Relaxed structures from a DFT study of gaseous AlH2(SMe); name: dihydrido(methanethiolato)aluminium

They can include metastable forms and fragments. An ion may have rearranged or come apart. Learned potentials proposed many of the starting structures.

The neutral form of AlH2(SMe) (1 Al, 1 C, 5 H and 1 S atoms, singlet), relaxed in ωB97X-D3(BJ):
8
pbc="F F F"
Al 0.171 -1.195 -1.24
H -0.313 -2.424 -2.101
H 1.558 -0.462 -1.425
C -0.203 0.924 1.004
S -1.158 -0.46 0.298
H 0.76 1.04 0.509
H -0.039 0.733 2.064
H -0.777 1.842 0.891

The cation of AlH2(SMe) (1 Al, 1 C, 5 H and 1 S atoms, charge +1, doublet), relaxed in ωB97X-D3(BJ):
8
pbc="F F F"
Al 0.401 -1.256 -1.358
H -0.199 -2.527 -2.021
H 1.691 -0.389 -1.275
C -0.296 0.942 0.983
S -1.233 -0.251 0.054
H 0.615 1.246 0.469
H -0.033 0.449 1.931
H -0.947 1.786 1.217

The anion of AlH2(SMe) (1 Al, 1 C, 5 H and 1 S atoms, charge -1, doublet), relaxed in ωB97X-D3(BJ):
8
pbc="F F F"
Al 0.3 -0.526 -1.665
H 0.244 -1.903 -2.529
H 1.818 -0.037 -1.309
C -0.447 0.612 1.161
S -0.769 -0.961 0.312
H 0.622 0.84 1.164
H -0.793 0.541 2.196
H -0.974 1.435 0.671
